Relaxed structures from a DFT study of interstitial H near the interface of Si4O5N2 on Si(001)

They can include metastable forms and reference structures, such as a clean host or a free molecule. Learned potentials proposed many of the starting structures, and made any amorphous part.

A periodic cell (H7N22O54Si154, net moment 1 μB), relaxed in r2SCAN:
237
Lattice="11.5491 0 0 0 11.5491 0 -0.5436 -0.5228 28.8671" pbc="T T T"
O 10.902 7.289 0.161
O 0.386 11.342 0.291
O 3.296 11.316 0.316
Si 10.29 11.409 0.486
Si 2.191 3.552 0.649
Si 9.284 3.839 0.558
O 5.145 6.018 0.586
Si 4.564 7.527 0.646
Si 4.939 11.246 0.619
Si 5.193 3.278 0.82
Si 9.455 7.44 0.999
Si 2.263 7.579 1.007
Si 1.837 11.343 1.111
Si 9.536 1.779 1.785
O 5.543 8.065 1.834
Si 5.463 5.229 2.032
Si 1.781 5.518 2.015
Si 9.538 9.572 1.95
Si 5.475 1.449 2.126
Si 1.823 1.819 2.222
Si 9.363 5.507 2.221
Si 5.523 9.656 2.282
Si 1.806 9.415 2.369
Si 7.571 1.711 3.253
Si 11.323 1.851 3.377
Si 11.388 5.548 3.417
Si 7.378 5.597 3.414
Si 7.605 9.644 3.384
Si 3.638 5.55 3.498
Si 11.324 9.446 3.5
Si 3.685 1.714 3.619
Si 3.675 9.558 3.732
Si 7.482 3.637 4.725
Si 7.487 7.602 4.7
Si 7.566 -0.074 4.812
Si 11.351 3.681 4.833
Si 11.34 7.488 4.8
Si 11.332 11.45 4.751
Si 3.684 3.674 4.904
Si 3.683 7.504 4.864
Si 3.623 11.441 5.043
Si 9.396 7.526 6.133
Si 1.629 -0.104 6.215
Si 9.462 -0.112 6.184
Si 1.716 3.653 6.199
Si 5.632 3.658 6.206
Si 9.399 3.692 6.155
Si 1.718 7.523 6.173
Si 5.626 7.546 6.175
Si 5.641 11.416 6.216
Si 1.713 5.595 7.536
Si 5.649 5.615 7.539
Si 9.409 5.621 7.537
Si 1.663 9.489 7.486
Si 5.603 9.467 7.548
Si 9.429 9.475 7.506
Si 1.711 1.769 7.601
Si 5.617 1.756 7.591
Si 9.446 1.786 7.565
Si 3.666 5.554 8.846
Si 3.594 9.522 8.802
Si 3.67 1.725 8.916
Si 7.53 1.755 8.941
Si 11.349 5.626 8.92
Si 7.524 9.494 8.911
Si 11.345 9.486 8.899
Si 11.357 1.775 8.954
Si 7.526 5.625 8.951
Si 3.269 7.543 9.966
Si -0.175 -0.164 10.309
Si 7.53 -0.159 10.326
Si -0.18 3.692 10.29
Si 3.675 3.65 10.257
Si 7.522 3.679 10.276
Si -0.177 7.585 10.266
Si 7.597 7.583 10.273
Si 3.663 11.354 10.29
H 4.63 7.961 10.884
Si 9.437 3.648 11.621
Si 1.765 3.652 11.634
Si 5.595 3.686 11.618
Si 9.488 7.617 11.637
Si 1.766 -0.174 11.687
Si 5.577 -0.163 11.671
Si 9.465 -0.151 11.688
Si 1.696 7.551 11.673
Si 5.868 7.7 11.826
Si 9.483 5.62 12.845
Si 5.528 5.675 12.871
Si 5.569 1.766 13.022
Si 1.753 5.576 12.968
Si 1.753 1.752 13.063
Si 9.451 1.766 13.061
Si 1.837 9.465 13.084
Si 9.474 9.505 13.089
Si 5.699 9.588 13.21
Si 7.522 5.783 14.055
Si -0.215 5.436 14.258
Si 3.683 5.685 14.321
Si -0.175 1.709 14.448
Si 7.491 1.735 14.39
Si 3.681 1.818 14.442
Si -0.12 9.423 14.405
Si 3.74 9.468 14.545
Si 7.623 9.668 14.584
Si 7.349 3.865 15.3
Si -0.112 7.366 15.531
Si 7.545 7.562 15.603
Si -0.17 -0.236 15.819
Si 3.751 -0.089 15.832
Si -0.252 3.613 15.847
Si 3.622 3.814 15.756
Si 3.744 7.482 15.888
Si 7.655 0.022 16.097
Si 9.083 3.862 16.767
Si 5.637 4.452 16.807
Si 9.501 7.09 16.783
Si 1.692 6.884 16.94
Si 1.759 0.183 17.039
Si 5.793 6.807 16.955
H 1.739 1.682 17.051
Si 1.714 4.376 17.077
Si 5.598 -0.029 17.33
N 9.304 5.435 17.419
Si 9.699 -0.025 17.494
O 8.317 2.776 17.808
O 1.373 7.85 18.239
O 5.374 10.119 18.222
O 6.048 3.964 18.358
N 9.783 7.641 18.422
O 10.266 1.132 18.544
N 5.661 1.354 18.451
O 6.287 6.981 18.515
O 9.486 10.246 18.476
Si 6.91 2.612 18.628
O 1.994 3.714 18.563
Si 9.711 6.013 18.955
Si 1.854 -0.048 19.375
Si 9.394 8.943 19.43
O 11.143 5.447 19.465
N 3.57 -0.099 19.629
O 3.42 8.672 19.567
Si 4.435 9.943 19.563
Si 1.811 8.379 19.697
Si 4.549 1.325 19.812
Si 7.144 7.066 19.892
N 1.058 1.493 19.969
Si 1.934 3.044 20.044
N 7.805 8.669 20.019
Si 10.881 1.331 20.051
O 7.407 2.33 20.133
N 8.491 5.926 20.127
N 1.191 9.996 20.066
N 3.495 2.531 20.587
O 1.361 7.107 20.69
O 7.563 -0.298 20.814
Si 0.451 5.705 20.826
O 10.376 9.03 20.773
O 5.418 9.704 20.824
O 10.61 0.001 20.921
O 10.154 2.511 20.901
H 6.149 6.836 20.941
O 1.333 4.3 20.985
Si 7.022 9.747 21.078
Si -0.099 10.199 21.19
Si 7.054 1.187 21.252
N 5.374 1.158 21.366
Si 9.014 5.647 21.735
N 10.749 5.869 22.033
H 2.904 0.527 22.099
Si 3.884 1.616 22.09
O 8.622 4.158 22.229
Si 9.259 2.678 22.269
O 8.01 1.65 22.471
O 8.098 6.696 22.56
O 7.324 9.273 22.611
O 0.54 10.376 22.68
Si 7.228 7.818 23.321
O 5.639 7.433 23.364
O 10.19 2.457 23.561
O 3.946 2.055 23.66
H 1.237 4.708 23.747
Si 10.958 6.161 23.722
O 10.801 7.746 24.071
Si 1.006 10.895 24.171
H 7.071 4.379 24.329
N 0.858 5.459 24.31
O 3.221 8.093 24.333
O 2.515 -0.066 24.373
O 9.643 5.535 24.46
O 0.056 0.561 24.637
Si 4.702 7.513 24.683
Si 3.578 1.042 24.923
Si 10.484 1.675 24.942
N 7.831 7.748 24.923
N 0.873 9.488 25.132
N 7.103 4.95 25.162
Si 8.378 6.083 25.317
Si 10.9 8.757 25.342
O 4.911 0.273 25.423
O 4.593 6.025 25.362
O 9.783 9.919 25.416
Si 2.192 8.504 25.542
O 9.199 0.926 25.586
N 5.372 8.617 25.82
O 10.988 2.793 25.981
Si 1.343 5.551 25.966
Si 7.053 8.83 26.036
N 7.266 10.552 26.018
O 3.02 1.95 26.14
Si 5.724 5.143 26.158
O 1.803 7.079 26.214
Si 8.894 11.019 26.227
O 2.472 4.472 26.395
Si 5.928 -0.082 26.654
O 10.868 7.918 26.72
O 2.955 9.381 26.652
N 5.089 3.67 26.786
N 8.861 6.152 26.943
Si 3.396 3.288 27.014
N -0.001 5.26 27.009
Si 4.449 9.099 27.171
O 6.488 1.297 27.3
Si -0.4 3.621 27.351
O 6.282 6.035 27.407
Si 10.449 6.513 27.424
O 7.446 8.38 27.554
O 9.224 11.01 27.818
Si 6.074 2.754 27.919
Si 7.615 6.792 27.945
N 5.096 10.535 27.879
O 0.722 2.831 28.191
O 4.367 7.884 28.217
O 9.89 3.602 28.331
O 7.428 3.456 28.454
H 1.199 7.302 28.52
N 3.186 2.985 28.728

A periodic cell (H7N22O54Si154, net moment 1 μB), relaxed in r2SCAN:
237
Lattice="11.5491 0 0 0 11.5491 0 -0.5436 -0.5228 28.8671" pbc="T T T"
O 10.902 7.294 0.164
O 0.381 11.346 0.29
O 3.287 11.314 0.307
Si 10.287 11.418 0.49
Si 2.185 3.557 0.648
Si 9.286 3.844 0.564
O 5.134 6.021 0.582
Si 4.557 7.532 0.642
Si 4.929 11.248 0.613
Si 5.182 3.283 0.817
Si 9.456 7.447 1.002
Si 2.257 7.586 1.005
Si 1.833 11.346 1.108
Si 9.545 1.788 1.799
O 5.537 8.069 1.83
Si 5.457 5.234 2.027
Si 1.777 5.525 2.013
Si 9.535 9.581 1.952
Si 5.459 1.453 2.115
Si 1.824 1.823 2.219
Si 9.361 5.514 2.225
Si 5.517 9.66 2.276
Si 1.802 9.42 2.37
Si 7.552 1.72 3.229
Si 11.339 1.855 3.397
Si 7.369 5.604 3.407
Si 11.388 5.556 3.42
Si 7.597 9.653 3.378
Si 3.633 5.558 3.496
Si 11.322 9.454 3.504
Si 3.679 1.72 3.62
Si 3.672 9.563 3.731
Si 7.463 3.635 4.705
Si 7.476 7.61 4.693
Si 7.548 -0.053 4.79
Si 11.359 3.696 4.847
Si 11.334 7.497 4.801
Si 11.343 11.448 4.772
Si 3.678 3.682 4.904
Si 3.682 7.51 4.866
Si 3.622 11.445 5.043
Si 9.377 3.678 6.123
Si 9.383 7.531 6.121
Si 9.437 -0.087 6.154
Si 1.728 3.678 6.227
Si 5.623 3.667 6.205
Si 1.716 7.531 6.175
Si 5.622 7.555 6.181
Si 1.649 11.433 6.247
Si 5.637 11.425 6.213
Si 5.628 5.621 7.545
Si 9.37 5.601 7.491
Si 1.695 9.469 7.526
Si 5.595 9.482 7.55
Si 9.393 9.504 7.459
Si 1.714 1.778 7.609
Si 5.614 1.765 7.588
Si 9.44 1.792 7.56
Si 1.731 5.627 7.566
Si 11.3 5.572 8.849
Si 11.299 9.541 8.824
Si 3.671 1.752 8.919
Si 7.527 1.758 8.938
Si 3.679 5.627 8.915
Si 7.517 5.624 8.941
Si 3.628 9.499 8.876
Si 7.519 9.49 8.905
Si 11.355 1.775 8.954
Si 11.002 7.58 9.984
Si 3.711 7.593 10.25
Si -0.177 -0.167 10.315
Si 3.662 -0.166 10.289
Si 7.52 -0.16 10.316
Si -0.181 3.692 10.295
Si 3.685 3.675 10.262
Si 7.516 3.68 10.272
Si 7.508 7.577 10.273
H 0.764 7.64 10.978
Si 9.433 3.642 11.616
Si 1.774 3.657 11.634
Si 5.6 3.686 11.634
Si 9.398 7.604 11.636
Si 5.594 7.662 11.622
Si 1.771 -0.175 11.692
Si 5.57 -0.158 11.669
Si 9.455 -0.152 11.681
Si 2.079 7.555 11.912
Si 9.502 5.609 12.841
Si 5.555 5.693 12.859
Si 5.572 1.761 13.024
Si 1.806 5.534 13.034
Si 1.754 1.756 13.066
Si 9.451 1.76 13.06
Si 5.632 9.53 13.123
Si 9.471 9.5 13.073
Si 1.87 9.512 13.162
Si 7.539 5.772 14.049
Si -0.2 5.439 14.262
Si -0.174 1.708 14.448
Si 7.491 1.727 14.39
Si 3.688 1.816 14.449
Si 3.743 5.651 14.358
Si -0.133 9.415 14.406
Si 7.579 9.628 14.522
Si 3.764 9.49 14.587
Si 7.348 3.86 15.301
Si -0.108 7.363 15.54
Si 7.544 7.548 15.595
Si -0.167 -0.24 15.818
Si -0.246 3.611 15.848
Si 3.649 3.789 15.792
Si 3.766 -0.073 15.858
Si 3.754 7.476 15.896
Si 7.639 -0.01 16.068
Si 9.088 3.858 16.764
Si 5.652 4.441 16.831
Si 9.5 7.086 16.783
Si 1.701 6.88 16.945
Si 1.761 0.181 17.043
Si 5.797 6.797 16.96
H 1.723 1.679 17.052
Si 1.723 4.372 17.081
Si 5.606 -0.026 17.339
N 9.303 5.431 17.42
Si 9.698 -0.039 17.485
O 8.33 2.761 17.802
O 1.378 7.847 18.243
O 5.385 10.121 18.231
O 6.082 3.967 18.381
N 9.782 7.637 18.422
O 10.265 1.118 18.537
N 5.678 1.355 18.46
O 6.298 6.983 18.515
O 9.48 10.238 18.472
Si 6.932 2.605 18.637
O 1.989 3.714 18.57
Si 9.713 6.009 18.956
Si 1.859 -0.049 19.379
Si 9.394 8.938 19.431
O 11.146 5.446 19.467
N 3.576 -0.097 19.631
O 3.425 8.673 19.57
Si 4.441 9.944 19.567
Si 1.817 8.378 19.701
Si 4.558 1.327 19.814
Si 7.147 7.061 19.896
Si 10.881 1.325 20.044
N 1.059 1.489 19.97
Si 1.934 3.041 20.049
N 7.808 8.664 20.027
O 7.432 2.32 20.139
N 8.494 5.922 20.129
N 1.197 9.994 20.069
N 3.497 2.53 20.589
O 1.365 7.105 20.693
O 7.568 -0.304 20.823
Si 0.453 5.704 20.829
O 10.381 9.026 20.771
O 5.42 9.704 20.831
O 10.608 -0.004 20.915
O 10.158 2.506 20.897
H 6.15 6.83 20.941
O 1.333 4.298 20.991
Si 7.025 9.742 21.084
Si -0.097 10.197 21.19
Si 7.064 1.182 21.259
N 5.383 1.165 21.368
Si 9.017 5.644 21.736
N 10.751 5.871 22.035
H 2.916 0.522 22.1
Si 3.89 1.616 22.091
O 8.629 4.154 22.23
Si 9.266 2.674 22.267
O 8.018 1.645 22.479
O 8.098 6.691 22.563
O 7.326 9.27 22.617
O 0.538 10.38 22.681
Si 7.23 7.813 23.324
O 5.64 7.429 23.365
O 10.2 2.455 23.558
O 3.947 2.058 23.661
H 1.238 4.715 23.746
Si 10.957 6.164 23.724
O 10.796 7.749 24.073
Si 1.006 10.896 24.172
H 7.074 4.376 24.336
N 0.857 5.464 24.311
O 3.222 8.09 24.331
O 2.515 -0.064 24.373
O 9.644 5.535 24.463
O 0.058 0.561 24.645
Si 4.703 7.512 24.683
Si 3.578 1.044 24.923
Si 10.486 1.677 24.942
N 7.832 7.747 24.926
N 0.873 9.487 25.129
N 7.105 4.95 25.167
Si 8.38 6.084 25.321
Si 10.9 8.76 25.344
O 4.912 0.275 25.421
O 4.595 6.026 25.366
O 9.784 9.922 25.424
Si 2.192 8.504 25.539
O 9.199 0.929 25.585
N 5.373 8.619 25.817
O 10.985 2.798 25.98
Si 1.343 5.553 25.966
Si 7.054 8.832 26.035
N 7.266 10.555 26.018
O 3.02 1.951 26.14
Si 5.726 5.144 26.162
O 1.805 7.081 26.215
Si 8.893 11.024 26.231
O 2.47 4.473 26.39
O 2.956 9.385 26.646
Si 5.928 -0.08 26.654
O 10.871 7.921 26.722
N 5.089 3.672 26.788
N 8.862 6.155 26.947
Si 3.394 3.291 27.011
N -0.001 5.263 27.011
Si 4.448 9.101 27.167
O 6.486 1.298 27.302
Si -0.405 3.625 27.351
O 6.284 6.035 27.411
Si 10.45 6.516 27.427
O 7.445 8.383 27.554
O 9.217 11.023 27.824
Si 6.07 2.754 27.923
Si 7.615 6.795 27.947
N 5.093 10.537 27.877
O 0.712 2.83 28.194
O 4.363 7.886 28.211
O 9.883 3.611 28.328
O 7.423 3.451 28.468
H 1.193 7.313 28.519
N 3.178 2.994 28.724

A periodic cell (H7N22O54Si154, charge -1), relaxed in r2SCAN:
237
Lattice="11.5491 0 0 0 11.5491 0 -0.5436 -0.5228 28.8671" pbc="T T T"
O 10.912 7.291 0.16
O 0.398 11.343 0.292
O 3.306 11.316 0.317
Si 10.303 11.412 0.497
Si 9.301 3.838 0.567
O 5.151 6.02 0.587
Si 4.574 7.531 0.649
Si 4.948 11.248 0.625
Si 2.199 3.555 0.654
Si 5.199 3.28 0.827
Si 9.468 7.445 1.004
Si 2.275 7.584 1.012
Si 1.848 11.345 1.116
Si 9.562 1.781 1.805
O 5.56 8.069 1.829
Si 5.473 5.234 2.036
Si 1.795 5.522 2.019
Si 9.553 9.576 1.961
Si 5.487 1.452 2.132
Si 1.84 1.82 2.227
Si 9.378 5.512 2.224
Si 5.536 9.658 2.287
Si 1.82 9.418 2.377
Si 7.586 1.712 3.26
Si 11.354 1.847 3.403
Si 7.391 5.599 3.416
Si 11.403 5.556 3.421
Si 7.617 9.646 3.392
Si 3.65 5.555 3.505
Si 11.34 9.448 3.512
Si 3.697 1.716 3.63
Si 3.69 9.559 3.739
Si 7.497 3.641 4.729
Si 7.5 7.602 4.708
Si 7.584 -0.073 4.821
Si 11.377 3.694 4.841
Si 11.357 7.492 4.812
Si 11.365 11.44 4.783
Si 3.698 3.679 4.912
Si 3.699 7.506 4.877
Si 3.643 11.44 5.054
Si 9.421 3.692 6.15
Si 9.411 7.526 6.139
Si 1.735 3.674 6.221
Si 5.646 3.664 6.211
Si 1.735 7.527 6.191
Si 5.642 7.549 6.189
Si 5.659 11.42 6.226
Si 9.48 11.435 6.195
Si 1.668 11.426 6.258
Si 9.424 5.614 7.532
Si 1.717 9.467 7.546
Si 9.45 9.472 7.517
Si 1.717 1.782 7.605
Si 5.623 1.765 7.594
Si 9.459 1.793 7.564
Si 1.736 5.61 7.567
Si 5.646 5.614 7.55
Si 5.619 9.475 7.558
Si 3.668 1.749 8.912
Si 7.543 1.76 8.934
Si 3.685 5.619 8.899
Si 7.541 5.616 8.937
Si 11.353 5.627 8.929
Si 3.656 9.489 8.887
Si 7.543 9.483 8.917
Si 11.363 9.479 8.915
Si 11.363 1.773 8.962
Si 3.664 7.57 10.245
Si -0.168 -0.163 10.325
Si 3.665 -0.16 10.283
Si 7.548 -0.15 10.314
Si -0.175 3.691 10.299
Si 3.683 3.67 10.255
Si 7.521 3.677 10.278
Si -0.169 7.579 10.287
Si 7.558 7.559 10.272
Si 5.588 -0.116 11.622
Si 9.436 3.644 11.625
Si 1.774 3.655 11.641
Si 5.594 3.676 11.635
Si 5.597 7.598 11.559
Si 9.466 7.618 11.644
Si 1.774 -0.176 11.694
Si 9.463 -0.169 11.694
Si 1.76 7.558 11.659
H 3.901 9.443 11.998
Si 9.474 5.617 12.849
Si 5.544 5.682 12.85
Si 5.29 9.507 12.911
Si 5.576 1.756 13.023
Si 1.752 5.587 12.965
Si 1.743 1.75 13.062
Si 9.441 1.755 13.059
Si 1.819 9.457 13.085
Si 9.391 9.497 13.111
Si 7.513 5.787 14.06
Si -0.217 5.441 14.255
Si 3.693 5.682 14.314
Si -0.187 1.702 14.446
Si 7.484 1.719 14.399
Si 3.675 1.806 14.439
Si -0.169 9.42 14.373
Si 7.418 9.656 14.45
Si 3.661 9.455 14.612
Si 7.331 3.859 15.291
Si -0.14 7.374 15.527
Si 7.514 7.595 15.574
Si 3.611 3.809 15.747
Si -0.201 -0.252 15.81
Si -0.268 3.61 15.836
Si 3.731 -0.09 15.853
Si 3.723 7.466 15.912
Si 7.627 -0.045 16.051
Si 9.066 3.865 16.756
Si 5.625 4.445 16.803
Si 9.463 7.094 16.763
Si 5.79 6.797 16.942
Si 1.664 6.87 16.934
Si 1.726 0.19 17.029
H 1.679 1.687 17.059
Si 1.695 4.369 17.065
Si 5.594 -0.035 17.319
N 9.281 5.437 17.413
Si 9.665 -0.027 17.478
O 8.312 2.779 17.809
O 1.356 7.835 18.244
O 5.372 10.12 18.232
O 6.036 3.957 18.359
N 9.759 7.645 18.41
O 10.247 1.124 18.544
N 5.659 1.347 18.451
O 6.289 6.972 18.508
O 9.471 10.254 18.486
Si 6.904 2.608 18.62
O 1.978 3.711 18.558
Si 9.7 6.018 18.94
Si 1.84 -0.049 19.361
Si 9.38 8.944 19.421
O 11.131 5.455 19.462
N 3.556 -0.1 19.631
O 3.41 8.671 19.57
Si 4.425 9.944 19.56
Si 1.801 8.376 19.691
Si 4.541 1.322 19.801
Si 7.137 7.063 19.883
Si 10.867 1.325 20.042
N 1.045 1.49 19.97
Si 1.92 3.04 20.035
N 7.794 8.667 20.023
O 7.401 2.329 20.131
N 8.487 5.928 20.126
N 1.181 9.992 20.061
N 3.483 2.529 20.582
O 1.355 7.106 20.695
O 7.553 -0.3 20.822
Si 0.444 5.706 20.818
O 10.364 9.027 20.77
O 5.403 9.704 20.83
O 10.602 0.001 20.928
O 10.145 2.506 20.902
H 6.148 6.832 20.938
O 1.323 4.299 20.981
Si 7.009 9.745 21.075
Si 7.044 1.188 21.247
Si -0.109 10.195 21.182
N 5.364 1.158 21.362
Si 9.012 5.646 21.727
N 10.746 5.868 22.032
H 2.891 0.529 22.099
Si 3.873 1.616 22.08
O 8.62 4.159 22.233
Si 9.25 2.675 22.265
O 7.996 1.653 22.471
O 8.101 6.691 22.568
O 7.313 9.272 22.613
O 0.535 10.368 22.677
Si 7.229 7.816 23.319
O 5.641 7.424 23.369
O 10.177 2.454 23.564
O 3.941 2.054 23.654
H 1.266 4.74 23.727
Si 10.958 6.161 23.717
O 10.799 7.747 24.071
Si 1.006 10.892 24.162
H 7.073 4.387 24.331
N 0.86 5.462 24.309
O 3.226 8.091 24.336
O 2.515 -0.068 24.376
O 9.65 5.535 24.468
O 0.056 0.558 24.63
Si 4.707 7.513 24.688
Si 3.58 1.043 24.918
Si 10.487 1.674 24.939
N 7.833 7.75 24.923
N 0.877 9.487 25.129
N 7.109 4.953 25.167
Si 8.383 6.088 25.318
Si 10.904 8.757 25.341
O 4.915 0.274 25.421
O 4.599 6.028 25.374
O 9.788 9.919 25.426
Si 2.196 8.504 25.543
O 9.208 0.927 25.598
N 5.376 8.622 25.82
O 11.001 2.789 25.979
Si 1.349 5.55 25.963
Si 7.057 8.834 26.035
N 7.271 10.556 26.021
O 3.029 1.951 26.139
Si 5.732 5.145 26.166
O 1.81 7.078 26.215
Si 8.9 11.02 26.239
O 2.478 4.471 26.393
Si 5.931 -0.079 26.654
O 10.879 7.917 26.719
O 2.958 9.382 26.654
N 5.097 3.673 26.792
N 8.867 6.158 26.944
Si 3.403 3.288 27.016
N 0.004 5.259 27.006
Si 4.452 9.103 27.173
O 6.49 1.299 27.3
Si -0.393 3.619 27.349
O 6.293 6.035 27.415
Si 10.457 6.513 27.424
O 7.451 8.384 27.553
O 9.229 11.01 27.83
Si 6.08 2.754 27.928
Si 7.625 6.797 27.95
N 5.1 10.539 27.88
O 0.729 2.834 28.195
O 4.373 7.884 28.214
O 9.893 3.598 28.323
O 7.437 3.447 28.469
H 1.213 7.306 28.524
N 3.193 2.987 28.73

A periodic cell (H7N22O54Si154, charge -1), relaxed in r2SCAN:
237
Lattice="11.5491 0 0 0 11.5491 0 -0.5436 -0.5228 28.8671" pbc="T T T"
O 10.912 7.289 0.161
O 0.397 11.34 0.295
O 3.306 11.31 0.319
Si 10.302 11.409 0.501
Si 9.298 3.836 0.568
O 5.152 6.018 0.591
Si 4.948 11.245 0.63
Si 2.199 3.552 0.655
Si 4.573 7.528 0.653
Si 5.198 3.279 0.828
Si 9.469 7.441 1.008
Si 2.274 7.578 1.018
Si 1.848 11.341 1.119
Si 9.557 1.78 1.805
O 5.564 8.068 1.828
Si 5.472 5.23 2.04
Si 1.794 5.515 2.024
Si 9.552 9.572 1.964
Si 5.486 1.451 2.134
Si 1.841 1.817 2.227
Si 9.377 5.506 2.228
Si 5.537 9.656 2.291
Si 1.819 9.414 2.38
Si 7.583 1.708 3.266
Si 11.353 1.846 3.398
Si 11.403 5.547 3.426
Si 7.39 5.594 3.422
Si 7.617 9.643 3.398
Si 3.65 5.549 3.51
Si 11.339 9.444 3.516
Si 3.697 1.712 3.632
Si 3.689 9.554 3.743
Si 7.494 3.636 4.738
Si 7.498 7.597 4.713
Si 7.582 -0.076 4.827
Si 11.377 3.683 4.848
Si 11.354 7.486 4.813
Si 11.362 11.443 4.777
Si 3.7 3.673 4.918
Si 3.698 7.501 4.88
Si 3.643 11.436 5.057
Si 9.41 7.523 6.14
Si 1.739 3.666 6.229
Si 5.644 3.656 6.224
Si 9.42 3.683 6.157
Si 1.731 7.526 6.19
Si 5.64 7.545 6.194
Si 5.658 11.407 6.234
Si 9.483 11.434 6.193
Si 1.663 11.427 6.251
Si 9.424 5.609 7.532
Si 1.711 9.472 7.535
Si 9.44 9.474 7.511
Si 1.726 1.771 7.616
Si 5.626 1.751 7.606
Si 9.453 1.782 7.576
Si 1.737 5.609 7.568
Si 5.648 5.611 7.561
Si 5.616 9.463 7.572
Si 3.677 1.737 8.935
Si 3.68 5.597 8.908
Si 7.549 5.593 8.944
Si 11.353 5.627 8.928
Si 3.641 9.476 8.88
Si 7.542 9.467 8.922
Si 11.357 9.48 8.9
Si 7.538 1.742 8.96
Si 11.365 1.773 8.963
Si 3.617 7.548 10.224
Si -0.174 -0.169 10.317
Si 3.662 -0.185 10.293
Si 7.521 -0.18 10.329
Si -0.176 3.692 10.3
Si 3.692 3.661 10.271
Si 7.507 3.666 10.291
Si 7.582 7.538 10.253
Si -0.169 7.588 10.278
H 5.626 9.317 10.566
Si 5.587 7.914 11.438
Si 9.432 3.649 11.622
Si 1.772 3.658 11.64
Si 9.474 7.599 11.63
Si 1.766 -0.172 11.689
Si 5.566 -0.184 11.672
Si 9.454 -0.152 11.685
Si 5.592 3.732 11.662
Si 1.747 7.544 11.654
Si 5.518 5.832 12.75
Si 9.47 5.617 12.854
Si 5.559 1.767 13
Si 1.759 5.584 12.974
Si 1.746 1.754 13.064
Si 9.438 1.764 13.06
Si 1.815 9.458 13.081
Si 9.442 9.496 13.08
Si 5.623 9.554 13.186
Si 7.475 5.803 14.008
Si -0.218 5.437 14.252
Si 3.724 5.687 14.285
Si -0.187 1.712 14.442
Si 7.469 1.746 14.381
Si 3.68 1.827 14.436
Si -0.148 9.42 14.393
Si 3.709 9.473 14.563
Si 7.563 9.644 14.552
Si 7.324 3.89 15.271
Si -0.125 7.366 15.528
Si 7.529 7.551 15.589
Si 3.608 3.826 15.739
Si -0.19 -0.237 15.811
Si 3.723 -0.078 15.83
Si -0.267 3.616 15.839
Si 3.727 7.474 15.875
Si 7.627 0.011 16.068
Si 9.06 3.87 16.739
Si 5.619 4.455 16.794
Si 9.483 7.087 16.77
Si 5.776 6.806 16.944
Si 1.684 6.878 16.929
Si 1.734 0.199 17.032
H 1.689 1.695 17.066
Si 1.702 4.375 17.065
Si 5.578 -0.031 17.313
N 9.288 5.433 17.416
Si 9.675 -0.027 17.479
O 8.299 2.773 17.782
O 1.366 7.843 18.237
O 5.363 10.122 18.222
O 6.036 3.963 18.349
N 5.648 1.352 18.441
N 9.77 7.64 18.416
O 10.242 1.127 18.543
O 6.275 6.98 18.511
O 9.472 10.248 18.474
Si 6.898 2.611 18.607
O 1.981 3.719 18.561
Si 9.699 6.013 18.945
Si 1.84 -0.047 19.362
Si 9.383 8.942 19.421
O 11.129 5.447 19.465
N 3.555 -0.098 19.629
O 3.411 8.674 19.574
Si 4.424 9.946 19.559
Si 1.802 8.379 19.689
Si 4.538 1.326 19.798
Si 7.133 7.065 19.882
Si 10.867 1.329 20.042
N 1.044 1.494 19.967
Si 1.921 3.045 20.036
N 7.796 8.668 20.018
O 7.403 2.326 20.114
N 8.482 5.927 20.125
N 1.18 9.995 20.059
N 3.482 2.531 20.582
O 1.352 7.108 20.69
O 7.557 -0.299 20.814
Si 0.442 5.707 20.82
O 10.364 9.031 20.769
O 5.407 9.708 20.823
O 10.602 0.003 20.924
O 10.145 2.51 20.9
H 6.146 6.837 20.94
O 1.324 4.302 20.985
Si 7.013 9.746 21.072
Si 7.046 1.19 21.236
Si -0.108 10.198 21.182
N 5.366 1.162 21.354
Si 9.01 5.649 21.728
N 10.745 5.871 22.032
H 2.898 0.527 22.098
Si 3.878 1.616 22.079
O 8.62 4.161 22.232
Si 9.249 2.677 22.265
O 7.995 1.656 22.461
O 8.098 6.695 22.567
O 7.315 9.273 22.609
O 0.535 10.371 22.676
Si 7.228 7.819 23.32
O 5.64 7.429 23.37
O 10.173 2.452 23.564
O 3.948 2.05 23.654
H 1.264 4.741 23.728
Si 10.956 6.162 23.719
O 10.797 7.749 24.07
Si 1.006 10.892 24.163
H 7.073 4.386 24.331
N 0.858 5.463 24.31
O 3.226 8.092 24.337
O 2.514 -0.066 24.373
O 9.647 5.537 24.467
O 0.054 0.559 24.63
Si 4.706 7.513 24.69
Si 3.581 1.041 24.919
Si 10.485 1.674 24.941
N 7.833 7.751 24.924
N 0.876 9.487 25.129
N 7.108 4.954 25.167
Si 8.382 6.088 25.32
Si 10.903 8.757 25.342
O 4.913 0.269 25.423
O 4.598 6.027 25.372
O 9.787 9.919 25.427
Si 2.195 8.504 25.544
O 9.206 0.925 25.599
N 5.375 8.62 25.824
O 10.999 2.789 25.979
Si 1.348 5.549 25.965
Si 7.056 8.832 26.04
N 7.27 10.554 26.024
O 3.028 1.951 26.137
Si 5.731 5.144 26.166
O 1.809 7.078 26.216
Si 8.899 11.018 26.241
O 2.477 4.471 26.392
Si 5.929 -0.082 26.658
O 10.878 7.915 26.718
O 2.958 9.383 26.653
N 5.097 3.671 26.791
N 8.867 6.157 26.945
Si 3.402 3.288 27.017
N 0.003 5.257 27.006
Si 4.45 9.1 27.177
O 6.489 1.298 27.3
Si -0.394 3.617 27.351
O 6.292 6.035 27.414
Si 10.456 6.511 27.426
O 7.451 8.381 27.556
O 9.229 11.008 27.831
Si 6.079 2.753 27.929
N 5.1 10.535 27.883
Si 7.624 6.794 27.954
O 0.73 2.832 28.194
O 4.366 7.881 28.215
O 9.893 3.596 28.325
O 7.437 3.447 28.465
H 1.213 7.297 28.529
N 3.193 2.985 28.729
